Relaxed structures: Pnma GeSe(100) on P42/mnm MgTa2O6(100)

5 cells of GeSe(100) on 2 of MgTa2O6(100), with [001] along [010]; the film is strained by +2.9% and −3.0% in the plane and +0.2% along its normal. The learned potential PET-MAD placed the film on the substrate, for up to three pairs of terminations. DFT then relaxed up to 6 Å on each side of the interface, with the rest of the substrate held and the rest of the film rigid, and the same atoms of each slab alone.

The interface (50 Ge, 16 Mg, 96 O, 50 Se and 32 Ta atoms), relaxed in r2SCAN+rVV10:
244
Lattice="4.7057 0 0 0 18.3511 0 0 0 60.48" pbc="T T F"
O 2.829 2.908 7.231
O 2.824 6.266 7.227
O 2.829 12.084 7.231
O 2.824 15.441 7.227
O 3.132 0 7.364
O 3.132 9.175 7.364
Mg 2.354 4.588 8.206
Mg 2.354 13.763 8.206
Ta 2.459 1.528 8.335
Ta 2.459 7.645 8.334
Ta 2.459 10.704 8.335
Ta 2.459 16.821 8.334
O 1.206 9.173 8.951
O 1.206 18.348 8.951
O 1.237 2.949 9.19
O 1.24 6.227 9.195
O 1.237 12.125 9.19
O 1.24 15.403 9.195
O 3.691 1.589 9.745
O 3.692 7.586 9.742
O 3.691 10.764 9.745
O 3.692 16.761 9.742
O 3.742 4.588 9.777
O 3.742 13.764 9.777
Mg 0.037 -0.001 10.621
Mg 0.037 9.175 10.621
Ta 0.013 3.071 10.653
Ta 0.014 6.106 10.654
Ta 0.013 12.246 10.653
Ta 0.014 15.281 10.654
O 0.9 4.588 11.542
O 0.9 13.764 11.542
O 0.942 1.605 11.586
O 0.941 7.572 11.587
O 0.942 10.781 11.586
O 0.941 16.747 11.587
O 3.244 0 12.109
O 3.284 2.977 12.061
O 3.283 6.199 12.061
O 3.244 9.176 12.109
O 3.284 12.152 12.061
O 3.283 15.375 12.061
Ta 2.353 1.539 13.006
Mg 2.353 4.588 13.006
Ta 2.353 7.637 13.006
Ta 2.353 10.714 13.006
Mg 2.353 13.763 13.006
Ta 2.353 16.812 13.006
O 1.456 0 13.903
O 1.456 9.176 13.903
O 1.403 2.984 13.956
O 1.403 6.192 13.956
O 1.403 12.159 13.956
O 1.403 15.367 13.956
O 3.756 1.604 14.409
O 3.756 7.572 14.409
O 3.756 10.78 14.409
O 3.756 16.747 14.409
O 3.809 4.588 14.462
O 3.809 13.763 14.462
Mg 0 0 15.359
Ta 0 3.049 15.359
Ta 0 6.127 15.359
Mg 0 9.176 15.359
Ta 0 12.225 15.359
Ta 0 15.302 15.359
O 0.95 1.604 16.309
O 0.897 4.588 16.256
O 0.95 7.572 16.309
O 0.95 10.78 16.309
O 0.897 13.763 16.256
O 0.95 16.747 16.309
O 3.25 0 16.815
O 3.303 2.984 16.762
O 3.303 6.192 16.762
O 3.25 9.176 16.815
O 3.303 12.159 16.762
O 3.303 15.367 16.762
Ta 2.353 1.539 17.712
Mg 2.353 4.588 17.712
Ta 2.353 7.637 17.712
Ta 2.353 10.714 17.712
Mg 2.353 13.763 17.712
Ta 2.353 16.812 17.712
O 1.456 0 18.609
O 1.456 9.176 18.609
O 1.403 2.984 18.662
O 1.403 6.192 18.662
O 1.403 12.159 18.662
O 1.403 15.367 18.662
O 3.756 1.604 19.114
O 3.756 7.572 19.114
O 3.756 10.78 19.114
O 3.756 16.747 19.114
O 3.809 4.588 19.168
O 3.809 13.763 19.168
Mg 0 0 20.065
Ta 0 3.049 20.065
Ta 0 6.127 20.065
Mg 0 9.176 20.065
Ta 0 12.225 20.065
Ta 0 15.302 20.065
O 0.942 1.61 21.007
O 0.894 4.588 20.961
O 0.937 7.565 21.012
O 0.937 10.786 21.012
O 0.894 13.763 20.961
O 0.942 16.741 21.007
O 3.265 0 21.546
O 3.304 2.98 21.493
O 3.299 6.199 21.494
O 3.299 12.152 21.494
O 3.304 15.372 21.493
O 3.256 9.176 21.552
Ta 2.362 1.521 22.417
Mg 2.379 4.591 22.444
Ta 2.355 7.656 22.425
Ta 2.355 10.695 22.425
Mg 2.38 13.761 22.444
Ta 2.362 16.831 22.417
O 1.377 0 23.27
O 1.315 3.003 23.305
O 1.308 6.178 23.325
O 1.373 9.176 23.288
O 1.309 12.174 23.324
O 1.315 15.349 23.305
O 3.566 1.639 23.908
O 3.564 7.534 23.911
O 3.564 10.818 23.91
O 3.567 16.713 23.908
O 3.56 4.588 24.105
O 3.56 13.764 24.105
Ta 0.104 3.05 24.729
Ta 0.087 6.113 24.742
Ta 0.088 12.239 24.741
Ta 0.104 15.302 24.729
Mg 0.003 0 24.83
Mg 4.686 9.176 24.859
O 0.802 4.58 25.681
O 0.803 13.772 25.68
O 0.572 1.66 25.787
O 0.519 7.505 25.823
O 0.519 10.848 25.823
O 0.573 16.691 25.787
Ge 1.295 7.36 28.53
Ge 1.294 11.028 28.532
Ge 1.243 0.02 28.583
Ge 1.278 3.661 28.593
Ge 1.276 14.729 28.592
Se 4.25 5.519 28.713
Se 4.253 9.193 28.706
Se 4.25 12.869 28.715
Se 4.215 1.856 28.825
Se 4.215 16.536 28.826
Se 1.873 7.366 31.034
Se 1.872 11.022 31.035
Se 1.851 0.019 31.058
Se 1.862 3.707 31.062
Se 1.861 14.681 31.061
Ge 3.608 5.541 31.215
Ge 3.615 9.193 31.207
Ge 3.607 12.846 31.217
Ge 3.584 1.856 31.299
Ge 3.583 16.531 31.3
Ge 0.033 0.033 34.021
Ge 0.033 3.703 34.021
Ge 0.033 7.373 34.021
Ge 0.033 11.043 34.021
Ge 0.033 14.714 34.021
Se 1.756 1.862 34.303
Se 1.756 5.532 34.303
Se 1.756 9.202 34.303
Se 1.756 12.873 34.303
Se 1.756 16.543 34.303
Se 4.109 0.024 36.519
Se 4.109 3.695 36.519
Se 4.109 7.365 36.519
Se 4.109 11.035 36.519
Se 4.109 14.705 36.519
Ge 2.388 1.864 36.801
Ge 2.388 5.535 36.801
Ge 2.388 9.205 36.801
Ge 2.388 12.875 36.801
Ge 2.388 16.545 36.801
Ge 1.252 0.015 39.48
Ge 1.252 3.685 39.48
Ge 1.252 7.355 39.48
Ge 1.252 11.025 39.48
Ge 1.252 14.696 39.48
Se 4.236 1.856 39.763
Se 4.236 5.527 39.763
Se 4.236 9.197 39.763
Se 4.236 12.867 39.763
Se 4.236 16.537 39.763
Se 1.884 0.018 41.977
Se 1.884 3.689 41.977
Se 1.884 7.359 41.977
Se 1.884 11.029 41.977
Se 1.884 14.699 41.977
Ge 3.606 1.847 42.259
Ge 3.606 5.518 42.259
Ge 3.606 9.188 42.259
Ge 3.606 12.858 42.259
Ge 3.606 16.528 42.259
Ge 0.033 0.033 44.942
Ge 0.033 3.703 44.942
Ge 0.033 7.373 44.942
Ge 0.033 11.043 44.942
Ge 0.033 14.714 44.942
Se 1.756 1.862 45.224
Se 1.756 5.532 45.224
Se 1.756 9.202 45.224
Se 1.756 12.873 45.224
Se 1.756 16.543 45.224
Se 4.109 0.024 47.44
Se 4.109 3.695 47.44
Se 4.109 7.365 47.44
Se 4.109 11.035 47.44
Se 4.109 14.705 47.44
Ge 2.388 1.864 47.723
Ge 2.388 5.535 47.723
Ge 2.388 9.205 47.723
Ge 2.388 12.875 47.723
Ge 2.388 16.545 47.723
Ge 1.244 0.033 50.52
Ge 1.244 3.704 50.52
Ge 1.244 7.374 50.52
Ge 1.244 11.044 50.52
Ge 1.244 14.714 50.52
Se 4.217 1.867 50.755
Se 4.217 5.538 50.755
Se 4.217 9.208 50.755
Se 4.217 12.878 50.755
Se 4.217 16.548 50.755
Se 1.878 0.031 52.994
Se 1.878 3.701 52.994
Se 1.878 7.371 52.994
Se 1.878 11.042 52.994
Se 1.878 14.712 52.994
Ge 3.611 1.866 53.229
Ge 3.611 5.536 53.229
Ge 3.611 9.206 53.229
Ge 3.611 12.876 53.229
Ge 3.611 16.547 53.229

The strained slab of Pnma GeSe(100) alone (50 Ge and 50 Se atoms), relaxed in r2SCAN+rVV10:
100
Lattice="4.7057 0 0 0 18.3511 0 0 0 38.4" pbc="T T F"
Ge 1.29 0.035 6.869
Ge 1.289 3.706 6.869
Ge 1.289 7.377 6.869
Ge 1.289 11.047 6.869
Ge 1.29 14.716 6.869
Se 4.267 1.87 7.09
Se 4.266 5.542 7.089
Se 4.266 9.212 7.089
Se 4.266 12.882 7.09
Se 4.267 16.551 7.09
Se 1.901 0.035 9.337
Se 1.9 3.706 9.337
Se 1.9 7.377 9.336
Se 1.901 11.047 9.337
Se 1.901 14.716 9.336
Ge 3.633 1.871 9.573
Ge 3.632 5.542 9.572
Ge 3.633 9.212 9.573
Ge 3.634 12.882 9.574
Ge 3.634 16.552 9.573
Ge 0.056 0.041 12.353
Ge 0.056 3.711 12.353
Ge 0.056 7.381 12.353
Ge 0.056 11.052 12.353
Ge 0.056 14.722 12.353
Se 1.779 1.87 12.635
Se 1.779 5.54 12.635
Se 1.779 9.211 12.635
Se 1.779 12.881 12.635
Se 1.779 16.551 12.635
Se 4.132 0.033 14.851
Se 4.132 3.703 14.851
Se 4.132 7.373 14.851
Se 4.132 11.043 14.851
Se 4.132 14.713 14.851
Ge 2.411 1.873 15.133
Ge 2.411 5.543 15.133
Ge 2.411 9.213 15.133
Ge 2.411 12.883 15.133
Ge 2.411 16.553 15.133
Ge 1.274 0.023 17.812
Ge 1.274 3.693 17.812
Ge 1.274 7.363 17.812
Ge 1.274 11.034 17.812
Ge 1.274 14.704 17.812
Se 4.259 1.865 18.095
Se 4.259 5.535 18.095
Se 4.259 9.205 18.095
Se 4.259 12.875 18.095
Se 4.259 16.545 18.095
Se 1.907 0.027 20.309
Se 1.907 3.697 20.309
Se 1.907 7.367 20.309
Se 1.907 11.037 20.309
Se 1.907 14.708 20.309
Ge 3.628 1.856 20.591
Ge 3.628 5.526 20.591
Ge 3.628 9.196 20.591
Ge 3.628 12.866 20.591
Ge 3.628 16.537 20.591
Ge 0.056 0.041 23.274
Ge 0.056 3.711 23.274
Ge 0.056 7.381 23.274
Ge 0.056 11.052 23.274
Ge 0.056 14.722 23.274
Se 1.779 1.87 23.556
Se 1.779 5.54 23.556
Se 1.779 9.211 23.556
Se 1.779 12.881 23.556
Se 1.779 16.551 23.556
Se 4.132 0.033 25.772
Se 4.132 3.703 25.772
Se 4.132 7.373 25.772
Se 4.132 11.043 25.772
Se 4.132 14.713 25.772
Ge 2.411 1.873 26.055
Ge 2.411 5.543 26.055
Ge 2.411 9.213 26.055
Ge 2.411 12.883 26.055
Ge 2.411 16.553 26.055
Ge 1.267 0.042 28.852
Ge 1.267 3.712 28.852
Ge 1.267 7.382 28.852
Ge 1.267 11.052 28.852
Ge 1.267 14.722 28.852
Se 4.24 1.876 29.087
Se 4.24 5.546 29.087
Se 4.24 9.216 29.087
Se 4.24 12.886 29.087
Se 4.24 16.556 29.087
Se 1.901 0.039 31.326
Se 1.901 3.709 31.326
Se 1.901 7.38 31.326
Se 1.901 11.05 31.326
Se 1.901 14.72 31.326
Ge 3.634 1.874 31.561
Ge 3.634 5.544 31.561
Ge 3.634 9.214 31.561
Ge 3.634 12.885 31.561
Ge 3.634 16.555 31.561
